Relaxed structures: SrPb3Ti4O12

In SrPb3Ti4O12, one Pb atom in 6 (site 1 of 3) was replaced by Ga, Sn or Sb. All runs used one cell of 40 atoms, in which the atoms and the lattice relaxed.

SrPb3Ti4O12 (Amm2), relaxed in HSE06 (doubtful: it relaxed to a cell whose proportions differ from the given one's by over 8%):
{"group": "Amm2", "cell": {"a": 7.597, "b": 7.587, "c": 9.375}, "sites": [["O", "4c", 0.2497, 0, 0.6927], ["O", "4c", 0.2515, 0, 0.2106], ["O", "4d", 0, 0.2455, 0.7011], ["O", "4e", 0.5, 0.2462, 0.7014], ["O", "8f", 0.2377, 0.232, 0.9395], ["Pb", "2a", 0, 0, 0.5319], ["Pb", "2b", 0.5, 0, 0.0404], ["Pb", "2b", 0.5, 0, 0.5392], ["Sr", "2a", 0, 0, 0.0231], ["Ti", "8f", 0.2467, 0.2497, 0.7565]]}

Ga substituting for Pb (site 1 of 3) in SrPb3Ti4O12 (Amm2), 1 in 6, spin-polarized, relaxed in r2SCAN:
{"group": "Pmm2", "cell": {"a": 7.632, "b": 7.659, "c": 8.986}, "sites": [["Ga", "1a", 0, 0, 0.5897], ["O", "2e", 0.2347, 0, 0.6925], ["O", "2e", 0.2581, 0, 0.2088], ["O", "2f", 0.2422, 0.5, 0.7047], ["O", "2f", 0.2531, 0.5, 0.1998], ["O", "2g", 0, 0.2413, 0.6839], ["O", "2g", 0, 0.253, 0.2118], ["O", "2h", 0.5, 0.2444, 0.7126], ["O", "2h", 0.5, 0.2511, 0.1934], ["O", "4i", 0.2314, 0.2361, 0.9428], ["O", "4i", 0.2733, 0.2526, 0.4491], ["Pb", "1b", 0, 0.5, 0.0309], ["Pb", "1b", 0, 0.5, 0.5226], ["Pb", "1c", 0.5, 0, 0.0262], ["Pb", "1d", 0.5, 0.5, 0.0319], ["Pb", "1d", 0.5, 0.5, 0.5204], ["Sr", "1a", 0, 0, 0.0215], ["Sr", "1c", 0.5, 0, 0.509], ["Ti", "4i", 0.249, 0.2477, 0.2567], ["Ti", "4i", 0.2516, 0.2497, 0.7499]]}

Ga substituting for Pb (site 1 of 3) in SrPb3Ti4O12 (Amm2), 1 in 6, spin-polarized, relaxed in PBEsol (doubtful: it relaxed to a cell whose proportions differ from the given one's by over 8%):
{"group": "Pmm2", "cell": {"a": 7.701, "b": 7.723, "c": 8.392}, "sites": [["Ga", "1a", 0, 0, 0.5826], ["O", "2e", 0.2344, 0, 0.6937], ["O", "2e", 0.259, 0, 0.2141], ["O", "2f", 0.2434, 0.5, 0.7101], ["O", "2f", 0.2519, 0.5, 0.2015], ["O", "2g", 0, 0.2404, 0.6866], ["O", "2g", 0, 0.2521, 0.2146], ["O", "2h", 0.5, 0.2417, 0.7163], ["O", "2h", 0.5, 0.2512, 0.1974], ["O", "4i", 0.2339, 0.2371, 0.9536], ["O", "4i", 0.2704, 0.2553, 0.4592], ["Pb", "1b", 0, 0.5, 0.0178], ["Pb", "1b", 0, 0.5, 0.5112], ["Pb", "1c", 0.5, 0, 0.0147], ["Pb", "1d", 0.5, 0.5, 0.0205], ["Pb", "1d", 0.5, 0.5, 0.5062], ["Sr", "1a", 0, 0, 0.0131], ["Sr", "1c", 0.5, 0, 0.4972], ["Ti", "4i", 0.248, 0.2477, 0.2505], ["Ti", "4i", 0.2526, 0.2503, 0.7439]]}

Ga substituting for Pb (site 1 of 3) in SrPb3Ti4O12 (Amm2), 1 in 6, spin-polarized, relaxed in r2SCAN+rVV10 (doubtful: it relaxed to a cell whose proportions differ from the given one's by over 8%):
{"group": "Pmm2", "cell": {"a": 7.729, "b": 7.752, "c": 8.299}, "sites": [["Ga", "1a", 0, 0, 0.583], ["O", "2e", 0.2318, 0, 0.696], ["O", "2e", 0.2604, 0, 0.2149], ["O", "2f", 0.2436, 0.5, 0.7108], ["O", "2f", 0.2516, 0.5, 0.2019], ["O", "2g", 0, 0.2398, 0.6889], ["O", "2g", 0, 0.252, 0.214], ["O", "2h", 0.5, 0.2409, 0.7165], ["O", "2h", 0.5, 0.2516, 0.199], ["O", "4i", 0.2354, 0.2382, 0.9557], ["O", "4i", 0.2693, 0.2557, 0.4605], ["Pb", "1b", 0, 0.5, 0.0155], ["Pb", "1b", 0, 0.5, 0.5106], ["Pb", "1c", 0.5, 0, 0.0132], ["Pb", "1d", 0.5, 0.5, 0.0195], ["Pb", "1d", 0.5, 0.5, 0.5024], ["Sr", "1a", 0, 0, 0.0075], ["Sr", "1c", 0.5, 0, 0.4925], ["Ti", "4i", 0.2472, 0.2475, 0.249], ["Ti", "4i", 0.253, 0.2506, 0.7429]]}

Ga substituting for Pb (site 1 of 3) in SrPb3Ti4O12 (Amm2), 1 in 6, spin-polarized, relaxed in HSE06:
{"group": "Pmm2", "cell": {"a": 7.555, "b": 7.571, "c": 9.456}, "sites": [["Ga", "1a", 0, 0, 0.595], ["O", "2e", 0.2366, 0, 0.6922], ["O", "2e", 0.2564, 0, 0.2046], ["O", "2f", 0.2418, 0.5, 0.7031], ["O", "2f", 0.2542, 0.5, 0.1989], ["O", "2g", 0, 0.2422, 0.6844], ["O", "2g", 0, 0.2536, 0.211], ["O", "2h", 0.5, 0.2459, 0.7118], ["O", "2h", 0.5, 0.2506, 0.1908], ["O", "4i", 0.2294, 0.2344, 0.9347], ["O", "4i", 0.2771, 0.2505, 0.4391], ["Pb", "1b", 0, 0.5, 0.0415], ["Pb", "1b", 0, 0.5, 0.5322], ["Pb", "1c", 0.5, 0, 0.0341], ["Pb", "1d", 0.5, 0.5, 0.0402], ["Pb", "1d", 0.5, 0.5, 0.5296], ["Sr", "1a", 0, 0, 0.0283], ["Sr", "1c", 0.5, 0, 0.5183], ["Ti", "4i", 0.2502, 0.2472, 0.2589], ["Ti", "4i", 0.2513, 0.2492, 0.7542]]}

Sn substituting for Pb (site 1 of 3) in SrPb3Ti4O12 (Amm2), 1 in 6, relaxed in r2SCAN:
{"group": "Pmm2", "cell": {"a": 7.651, "b": 7.671, "c": 8.97}, "sites": [["O", "2e", 0.2388, 0, 0.6964], ["O", "2e", 0.2578, 0, 0.2077], ["O", "2f", 0.2448, 0.5, 0.7053], ["O", "2f", 0.2533, 0.5, 0.2002], ["O", "2g", 0, 0.2455, 0.6889], ["O", "2g", 0, 0.253, 0.2114], ["O", "2h", 0.5, 0.2466, 0.7135], ["O", "2h", 0.5, 0.2511, 0.1938], ["O", "4i", 0.2326, 0.237, 0.9457], ["O", "4i", 0.2719, 0.2499, 0.4488], ["Pb", "1b", 0, 0.5, 0.0312], ["Pb", "1b", 0, 0.5, 0.5272], ["Pb", "1c", 0.5, 0, 0.026], ["Pb", "1d", 0.5, 0.5, 0.0312], ["Pb", "1d", 0.5, 0.5, 0.5247], ["Sn", "1a", 0, 0, 0.5468], ["Sr", "1a", 0, 0, 0.0197], ["Sr", "1c", 0.5, 0, 0.5114], ["Ti", "4i", 0.2495, 0.248, 0.2553], ["Ti", "4i", 0.2514, 0.2488, 0.7522]]}

Sn substituting for Pb (site 1 of 3) in SrPb3Ti4O12 (Amm2), 1 in 6, relaxed in PBEsol (doubtful: it relaxed to a cell whose proportions differ from the given one's by over 8%):
{"group": "Pmm2", "cell": {"a": 7.725, "b": 7.74, "c": 8.34}, "sites": [["O", "2e", 0.2391, 0, 0.7017], ["O", "2e", 0.258, 0, 0.2119], ["O", "2f", 0.247, 0.5, 0.7091], ["O", "2f", 0.2518, 0.5, 0.2035], ["O", "2g", 0, 0.2456, 0.6951], ["O", "2g", 0, 0.2513, 0.213], ["O", "2h", 0.5, 0.245, 0.7155], ["O", "2h", 0.5, 0.2507, 0.1998], ["O", "4i", 0.2369, 0.2401, 0.9576], ["O", "4i", 0.2659, 0.2504, 0.4597], ["Pb", "1b", 0, 0.5, 0.017], ["Pb", "1b", 0, 0.5, 0.5154], ["Pb", "1c", 0.5, 0, 0.0138], ["Pb", "1d", 0.5, 0.5, 0.0194], ["Pb", "1d", 0.5, 0.5, 0.5107], ["Sn", "1a", 0, 0, 0.5352], ["Sr", "1a", 0, 0, 0.0067], ["Sr", "1c", 0.5, 0, 0.4989], ["Ti", "4i", 0.2482, 0.2481, 0.2479], ["Ti", "4i", 0.2523, 0.2495, 0.7458]]}

Sn substituting for Pb (site 1 of 3) in SrPb3Ti4O12 (Amm2), 1 in 6, relaxed in r2SCAN+rVV10 (doubtful: it relaxed to a cell whose proportions differ from the given one's by over 8%):
{"group": "Pmm2", "cell": {"a": 7.748, "b": 7.763, "c": 8.289}, "sites": [["O", "2e", 0.237, 0, 0.7026], ["O", "2e", 0.2596, 0, 0.2127], ["O", "2f", 0.2469, 0.5, 0.7097], ["O", "2f", 0.2517, 0.5, 0.2038], ["O", "2g", 0, 0.245, 0.6963], ["O", "2g", 0, 0.252, 0.2122], ["O", "2h", 0.5, 0.2444, 0.7154], ["O", "2h", 0.5, 0.2511, 0.2012], ["O", "4i", 0.2381, 0.2405, 0.9585], ["O", "4i", 0.2654, 0.2515, 0.4606], ["Pb", "1b", 0, 0.5, 0.0159], ["Pb", "1b", 0, 0.5, 0.5149], ["Pb", "1c", 0.5, 0, 0.0133], ["Pb", "1d", 0.5, 0.5, 0.0196], ["Pb", "1d", 0.5, 0.5, 0.5077], ["Sn", "1a", 0, 0, 0.5382], ["Sr", "1a", 0, 0, 0.0024], ["Sr", "1c", 0.5, 0, 0.4944], ["Ti", "4i", 0.2476, 0.248, 0.2473], ["Ti", "4i", 0.253, 0.25, 0.7451]]}

Sn substituting for Pb (site 1 of 3) in SrPb3Ti4O12 (Amm2), 1 in 6, relaxed in HSE06:
{"group": "Pmm2", "cell": {"a": 7.575, "b": 7.585, "c": 9.425}, "sites": [["O", "2e", 0.2401, 0, 0.6943], ["O", "2e", 0.2563, 0, 0.2045], ["O", "2f", 0.2438, 0.5, 0.7039], ["O", "2f", 0.2543, 0.5, 0.1995], ["O", "2g", 0, 0.2457, 0.6877], ["O", "2g", 0, 0.2535, 0.2115], ["O", "2h", 0.5, 0.2477, 0.7128], ["O", "2h", 0.5, 0.2507, 0.1914], ["O", "4i", 0.23, 0.2344, 0.9371], ["O", "4i", 0.2758, 0.2477, 0.4397], ["Pb", "1b", 0, 0.5, 0.0417], ["Pb", "1b", 0, 0.5, 0.5363], ["Pb", "1c", 0.5, 0, 0.0337], ["Pb", "1d", 0.5, 0.5, 0.0397], ["Pb", "1d", 0.5, 0.5, 0.5346], ["Sn", "1a", 0, 0, 0.5524], ["Sr", "1a", 0, 0, 0.0275], ["Sr", "1c", 0.5, 0, 0.5203], ["Ti", "4i", 0.2506, 0.2473, 0.2583], ["Ti", "4i", 0.2507, 0.2479, 0.7558]]}

Sb substituting for Pb (site 1 of 3) in SrPb3Ti4O12 (Amm2), 1 in 6, spin-polarized, relaxed in r2SCAN:
{"group": "Pmm2", "cell": {"a": 7.745, "b": 7.776, "c": 8.51}, "sites": [["O", "2e", 0.2283, 0, 0.6924], ["O", "2e", 0.2589, 0, 0.2138], ["O", "2f", 0.2434, 0.5, 0.7092], ["O", "2f", 0.2521, 0.5, 0.2027], ["O", "2g", 0, 0.2376, 0.6838], ["O", "2g", 0, 0.2523, 0.2146], ["O", "2h", 0.5, 0.2419, 0.7156], ["O", "2h", 0.5, 0.2512, 0.1984], ["O", "4i", 0.2346, 0.2378, 0.9539], ["O", "4i", 0.2684, 0.2526, 0.4568], ["Pb", "1b", 0, 0.5, 0.0241], ["Pb", "1b", 0, 0.5, 0.5141], ["Pb", "1c", 0.5, 0, 0.02], ["Pb", "1d", 0.5, 0.5, 0.0264], ["Pb", "1d", 0.5, 0.5, 0.5107], ["Sb", "1a", 0, 0, 0.5606], ["Sr", "1a", 0, 0, 0.0136], ["Sr", "1c", 0.5, 0, 0.4976], ["Ti", "4i", 0.2483, 0.2479, 0.25], ["Ti", "4i", 0.2552, 0.2534, 0.7474]]}

Sb substituting for Pb (site 1 of 3) in SrPb3Ti4O12 (Amm2), 1 in 6, spin-polarized, relaxed in PBEsol:
{"group": "Pmm2", "cell": {"a": 7.767, "b": 7.792, "c": 8.178}, "sites": [["O", "2e", 0.2286, 0, 0.6942], ["O", "2e", 0.2585, 0, 0.2173], ["O", "2f", 0.245, 0.5, 0.7134], ["O", "2f", 0.2514, 0.5, 0.2047], ["O", "2g", 0, 0.2375, 0.6864], ["O", "2g", 0, 0.2513, 0.2174], ["O", "2h", 0.5, 0.24, 0.7188], ["O", "2h", 0.5, 0.251, 0.2013], ["O", "4i", 0.2355, 0.2382, 0.9608], ["O", "4i", 0.2669, 0.2537, 0.4631], ["Pb", "1b", 0, 0.5, 0.0159], ["Pb", "1b", 0, 0.5, 0.5058], ["Pb", "1c", 0.5, 0, 0.0121], ["Pb", "1d", 0.5, 0.5, 0.0184], ["Pb", "1d", 0.5, 0.5, 0.5001], ["Sb", "1a", 0, 0, 0.5537], ["Sr", "1a", 0, 0, 0.0078], ["Sr", "1c", 0.5, 0, 0.4917], ["Ti", "4i", 0.248, 0.2477, 0.2451], ["Ti", "4i", 0.2555, 0.2537, 0.7431]]}

Sb substituting for Pb (site 1 of 3) in SrPb3Ti4O12 (Amm2), 1 in 6, spin-polarized, relaxed in r2SCAN+rVV10:
{"group": "Pmm2", "cell": {"a": 7.784, "b": 7.81, "c": 8.167}, "sites": [["O", "2e", 0.2269, 0, 0.6956], ["O", "2e", 0.2597, 0, 0.2174], ["O", "2f", 0.2447, 0.5, 0.7133], ["O", "2f", 0.2515, 0.5, 0.2047], ["O", "2g", 0, 0.2367, 0.6872], ["O", "2g", 0, 0.252, 0.217], ["O", "2h", 0.5, 0.2401, 0.7187], ["O", "2h", 0.5, 0.2513, 0.2017], ["O", "4i", 0.2362, 0.2387, 0.9612], ["O", "4i", 0.2668, 0.2542, 0.4631], ["Pb", "1b", 0, 0.5, 0.0155], ["Pb", "1b", 0, 0.5, 0.5059], ["Pb", "1c", 0.5, 0, 0.0119], ["Pb", "1d", 0.5, 0.5, 0.0188], ["Pb", "1d", 0.5, 0.5, 0.4983], ["Sb", "1a", 0, 0, 0.5567], ["Sr", "1a", 0, 0, 0.0051], ["Sr", "1c", 0.5, 0, 0.4891], ["Ti", "4i", 0.2476, 0.2476, 0.2448], ["Ti", "4i", 0.256, 0.2541, 0.743]]}
